Relaxed structures from a DFT study of MgCp2 adsorbed on bare Si0.5Ge0.5(100), with buckled dimers (p(2×2))

They can include metastable forms and reference structures, such as a clean host or a free molecule. Learned potentials proposed many of the starting structures, and made any amorphous part.

A slab (C10Ge28H26MgSi28), relaxed in r2SCAN+rVV10 with the first 32 atoms held:
93
Lattice="11.0667 0 0 0 11.0667 0 0 0 31" pbc="T T F"
H 3.598 0.842 5.015
H 9.121 0.841 5.006
H 4.704 1.916 5.021
H 10.257 1.954 5.036
H 0.807 3.582 5.037
H 6.372 3.599 5.017
H 1.93 4.685 5.029
H 7.483 4.721 5.046
H 9.133 6.326 5.044
H 3.584 6.371 5
H 4.724 7.489 5.036
H 10.237 7.505 5.044
H 0.831 9.102 5.049
H 6.342 9.119 5.042
H 1.928 10.234 5.017
H 7.467 10.225 5.018
Ge 2.767 0 5.959
Ge 8.3 0 5.959
Si 0 2.767 5.959
Ge 5.533 2.767 5.959
Ge 2.767 5.533 5.959
Si 8.3 5.533 5.959
Si 0 8.3 5.959
Si 5.533 8.3 5.959
Si 1.383 1.383 7.343
Ge 6.917 1.383 7.343
Si 4.15 4.15 7.343
Ge 9.683 4.15 7.343
Si 1.383 6.917 7.343
Si 6.917 6.917 7.343
Ge 4.15 9.683 7.343
Ge 9.683 9.683 7.343
Si 2.714 2.824 8.675
Si 0.038 5.527 8.704
Ge 5.548 5.516 8.722
Ge 2.768 8.258 8.745
Si 8.246 8.324 8.69
Si 5.547 11.052 8.71
Ge 0.001 0.04 8.756
Ge 8.347 2.715 8.791
Ge 4.109 1.387 9.968
Ge 9.635 6.91 9.982
Si 1.403 9.694 10.038
Si 1.347 4.141 10.137
Si 6.96 4.143 10.059
Si 9.728 1.37 10.249
Ge 4.191 6.904 10.228
Ge 6.898 9.694 10.184
Si 2.767 11.055 11.341
Ge 5.527 2.768 11.366
Si 8.279 5.539 11.366
Ge 11.057 8.328 11.36
Si 0.021 2.764 11.578
Ge 2.73 5.491 11.612
Si 5.564 8.308 11.642
Ge 8.348 11.05 11.703
Si 1.488 1.334 12.819
Si 7.027 6.857 12.849
Si 4.06 9.735 12.827
Ge 4.134 3.975 12.937
Ge 9.596 4.211 12.857
Ge 1.385 7.089 12.91
Ge 6.923 1.542 13.045
Si 9.7 9.496 13.016
Si 0.71 10.349 13.628
Si 4.796 0.714 13.667
Si 6 5.056 13.997
Si 10.587 6.077 14.007
Ge 8.728 7.75 14.401
Ge 2.423 8.822 14.419
Ge 3.091 2.247 14.459
Ge 7.849 3.365 14.473
H 1.214 5.068 15.444
H 4.285 6.077 15.406
C 0.277 5.487 15.819
C 5.223 5.673 15.793
Mg 8.278 5.604 15.977
H 6.223 7.656 16.215
H 10.315 3.522 16.257
H 4.632 3.587 16.423
H 0.887 7.573 16.426
C 10.465 4.556 16.531
C 6.082 6.625 16.502
C 5.191 4.485 16.65
C 0.314 6.686 16.659
C 9.963 5.197 17.649
C 6.578 6.006 17.636
C 6.035 4.67 17.708
C 10.522 6.526 17.709
H 9.319 4.745 18.395
H 7.208 6.477 18.381
H 6.268 3.942 18.471
H 10.288 7.269 18.459

A slab (C10Ge28H26MgSi28), relaxed in r2SCAN+rVV10 with the first 32 atoms held:
93
Lattice="11.0667 0 0 0 11.0667 0 0 0 31" pbc="T T F"
H 3.598 0.842 5.015
H 9.121 0.841 5.006
H 4.704 1.916 5.021
H 10.257 1.954 5.036
H 0.807 3.582 5.037
H 6.372 3.599 5.017
H 1.93 4.685 5.029
H 7.483 4.721 5.046
H 9.133 6.326 5.044
H 3.584 6.371 5
H 4.724 7.489 5.036
H 10.237 7.505 5.044
H 0.831 9.102 5.049
H 6.342 9.119 5.042
H 1.928 10.234 5.017
H 7.467 10.225 5.018
Ge 2.767 0 5.959
Ge 8.3 0 5.959
Si 0 2.767 5.959
Ge 5.533 2.767 5.959
Ge 2.767 5.533 5.959
Si 8.3 5.533 5.959
Si 0 8.3 5.959
Si 5.533 8.3 5.959
Si 1.383 1.383 7.343
Ge 6.917 1.383 7.343
Si 4.15 4.15 7.343
Ge 9.683 4.15 7.343
Si 1.383 6.917 7.343
Si 6.917 6.917 7.343
Ge 4.15 9.683 7.343
Ge 9.683 9.683 7.343
Si 2.715 2.827 8.675
Si 0.049 5.516 8.697
Ge 5.539 5.525 8.714
Ge 2.766 8.254 8.744
Si 8.247 8.32 8.69
Si 5.537 11.062 8.718
Ge 0.012 0.028 8.764
Ge 8.348 2.719 8.791
Ge 4.09 1.401 9.986
Si 6.943 4.155 10.043
Ge 9.662 6.905 9.966
Si 1.358 4.148 10.146
Si 1.424 9.684 10.056
Si 9.739 1.379 10.24
Ge 4.176 6.889 10.233
Ge 6.887 9.681 10.175
Si 8.281 5.545 11.334
Ge 5.548 2.778 11.369
Ge 11.046 8.319 11.364
Si 2.769 11.055 11.366
Si 0.066 2.758 11.58
Si 5.518 8.303 11.636
Ge 8.348 11.049 11.644
Ge 2.73 5.486 11.67
Si 1.491 1.296 12.837
Ge 9.615 4.195 12.843
Si 7.015 6.879 12.828
Si 4.052 9.755 12.834
Ge 6.926 1.533 12.928
Si 9.695 9.502 12.914
Ge 1.382 7.08 13.034
Ge 4.13 3.969 13.06
Si 6.253 4.825 13.668
Si 10.323 6.303 13.689
Si 5.056 0.476 13.989
Si 0.455 10.559 13.967
Ge 3.182 2.123 14.431
Ge 8.62 7.861 14.414
Ge 2.341 8.92 14.39
Ge 7.933 3.262 14.466
H 9.847 0.492 15.432
H 6.765 10.529 15.402
C 10.786 0.066 15.795
C 5.823 10.928 15.789
Mg 2.785 11.024 16.014
H 4.842 8.935 16.21
H 0.735 2.028 16.279
H 6.401 1.95 16.424
H 10.176 9.036 16.368
C 0.587 0.99 16.533
C 4.978 9.966 16.502
C 10.744 9.921 16.619
C 5.852 1.046 16.651
C 1.075 0.334 17.649
C 4.488 10.574 17.643
C 5.019 0.848 17.716
C 0.521 10.068 17.681
H 1.702 0.779 18.414
H 0.747 9.315 18.424
H 3.87 10.093 18.393
H 4.787 1.571 18.486

A slab (C10Ge28H26MgSi28), relaxed in r2SCAN+rVV10 with the first 32 atoms held:
93
Lattice="11.0667 0 0 0 11.0667 0 0 0 31" pbc="T T F"
H 3.598 0.842 5.015
H 9.121 0.841 5.006
H 4.704 1.916 5.021
H 10.257 1.954 5.036
H 0.807 3.582 5.037
H 6.372 3.599 5.017
H 1.93 4.685 5.029
H 7.483 4.721 5.046
H 9.133 6.326 5.044
H 3.584 6.371 5
H 4.724 7.489 5.036
H 10.237 7.505 5.044
H 0.831 9.102 5.049
H 6.342 9.119 5.042
H 1.928 10.234 5.017
H 7.467 10.225 5.018
Ge 2.767 0 5.959
Ge 8.3 0 5.959
Si 0 2.767 5.959
Ge 5.533 2.767 5.959
Ge 2.767 5.533 5.959
Si 8.3 5.533 5.959
Si 0 8.3 5.959
Si 5.533 8.3 5.959
Si 1.383 1.383 7.343
Ge 6.917 1.383 7.343
Si 4.15 4.15 7.343
Ge 9.683 4.15 7.343
Si 1.383 6.917 7.343
Si 6.917 6.917 7.343
Ge 4.15 9.683 7.343
Ge 9.683 9.683 7.343
Si 2.708 2.819 8.675
Si 0.04 5.52 8.698
Ge 5.544 5.526 8.72
Ge 2.776 8.263 8.743
Si 8.239 8.314 8.691
Si 5.54 11.054 8.715
Ge 0.008 0.039 8.758
Ge 8.35 2.726 8.791
Ge 4.1 1.391 9.98
Ge 9.658 6.918 9.972
Si 1.412 9.687 10.039
Si 1.352 4.142 10.137
Si 6.959 4.165 10.055
Si 9.728 1.378 10.239
Ge 4.194 6.907 10.238
Ge 6.873 9.672 10.184
Ge 11.059 8.328 11.345
Ge 5.541 2.782 11.362
Si 8.298 5.548 11.362
Si 2.759 11.055 11.36
Si 0.039 2.761 11.584
Ge 2.72 5.515 11.608
Ge 8.341 11.028 11.633
Si 5.535 8.303 11.702
Si 1.531 1.347 12.817
Ge 9.56 4.168 12.851
Si 7.082 6.895 12.913
Ge 1.325 7.053 12.918
Si 9.743 9.537 12.899
Si 3.977 9.706 12.914
Ge 6.903 1.462 12.964
Ge 4.128 4.042 12.981
Si 4.777 0.688 13.667
Si 6.25 4.838 13.675
Si 10.518 6.034 14.02
Si 0.494 10.624 13.955
Ge 3.135 2.29 14.449
Ge 8.773 7.845 14.416
Ge 2.271 8.823 14.447
Ge 7.867 3.205 14.465
H 10.647 1.337 15.37
H 0.446 4.339 15.485
C 10.968 0.365 15.752
C 0.028 5.285 15.838
Mg 11.015 8.39 15.859
H 8.919 10.51 16.008
H 1.989 6.355 16.199
C 9.931 10.603 16.371
H 1.97 0.823 16.526
H 9.032 4.671 16.513
C 0.962 6.202 16.498
C 1.034 0.303 16.678
C 9.915 5.267 16.704
C 10.452 10.031 17.516
C 0.334 6.743 17.605
C 10.082 6.169 17.715
C 0.741 10.502 17.691
H 9.906 9.392 18.2
H 0.792 7.423 18.314
H 9.351 6.425 18.468
H 1.406 10.208 18.49

A slab (C10Ge28H26MgSi28), relaxed in r2SCAN+rVV10 with the first 32 atoms held:
93
Lattice="11.0667 0 0 0 11.0667 0 0 0 31" pbc="T T F"
H 3.598 0.842 5.015
H 9.121 0.841 5.006
H 4.704 1.916 5.021
H 10.257 1.954 5.036
H 0.807 3.582 5.037
H 6.372 3.599 5.017
H 1.93 4.685 5.029
H 7.483 4.721 5.046
H 9.133 6.326 5.044
H 3.584 6.371 5
H 4.724 7.489 5.036
H 10.237 7.505 5.044
H 0.831 9.102 5.049
H 6.342 9.119 5.042
H 1.928 10.234 5.017
H 7.467 10.225 5.018
Ge 2.767 0 5.959
Ge 8.3 0 5.959
Si 0 2.767 5.959
Ge 5.533 2.767 5.959
Ge 2.767 5.533 5.959
Si 8.3 5.533 5.959
Si 0 8.3 5.959
Si 5.533 8.3 5.959
Si 1.383 1.383 7.343
Ge 6.917 1.383 7.343
Si 4.15 4.15 7.343
Ge 9.683 4.15 7.343
Si 1.383 6.917 7.343
Si 6.917 6.917 7.343
Ge 4.15 9.683 7.343
Ge 9.683 9.683 7.343
Si 2.713 2.822 8.669
Si 0.041 5.516 8.698
Ge 5.547 5.515 8.729
Ge 2.763 8.266 8.739
Si 8.248 8.317 8.687
Si 5.545 11.061 8.717
Ge 11.065 0.041 8.763
Ge 8.348 2.72 8.794
Ge 4.097 1.4 9.979
Ge 9.648 6.901 9.973
Si 1.401 9.685 10.044
Si 1.344 4.131 10.132
Si 6.953 4.137 10.074
Ge 4.181 6.913 10.219
Ge 6.909 9.695 10.173
Si 9.728 1.387 10.254
Si 2.721 0.028 11.339
Ge 5.518 2.776 11.415
Si 8.274 5.551 11.372
Ge 11.005 8.35 11.358
Si 0.054 2.757 11.6
Ge 2.731 5.486 11.594
Si 5.553 8.312 11.623
Ge 8.36 11.041 11.675
Si 4.101 9.807 12.786
Si 1.471 1.299 12.866
Ge 9.596 4.176 12.891
Si 7.041 6.928 12.873
Ge 1.345 7.012 12.928
Ge 6.978 1.519 13.036
Ge 4.071 4.023 13.048
Si 9.754 9.558 12.979
Si 6.188 4.889 13.635
Si 4.831 0.777 13.655
Si 10.296 6.298 13.672
Ge 2.179 9.037 14.047
Si 0.399 10.691 14.164
Ge 3.076 2.237 14.511
Ge 7.856 3.335 14.523
Ge 8.673 7.906 14.472
H 3.547 7.692 15.653
C 2.815 8.444 15.947
H 4.169 10.204 16.363
H 10.324 2.946 16.524
H 1.043 7.139 16.454
C 3.275 9.654 16.622
Mg 0.252 0.061 16.719
H 8.423 1.066 16.653
C 1.62 8.025 16.675
C 10.297 2.121 17.222
C 9.293 1.129 17.29
C 2.394 9.961 17.624
C 1.36 8.942 17.657
C 0.196 1.841 18.222
C 9.632 0.229 18.331
H 2.487 10.791 18.312
H 1.075 2.43 18.438
H 0.547 8.891 18.37
H 9.05 10.442 18.646
C 10.845 0.676 18.916
H 0.283 0.222 19.756
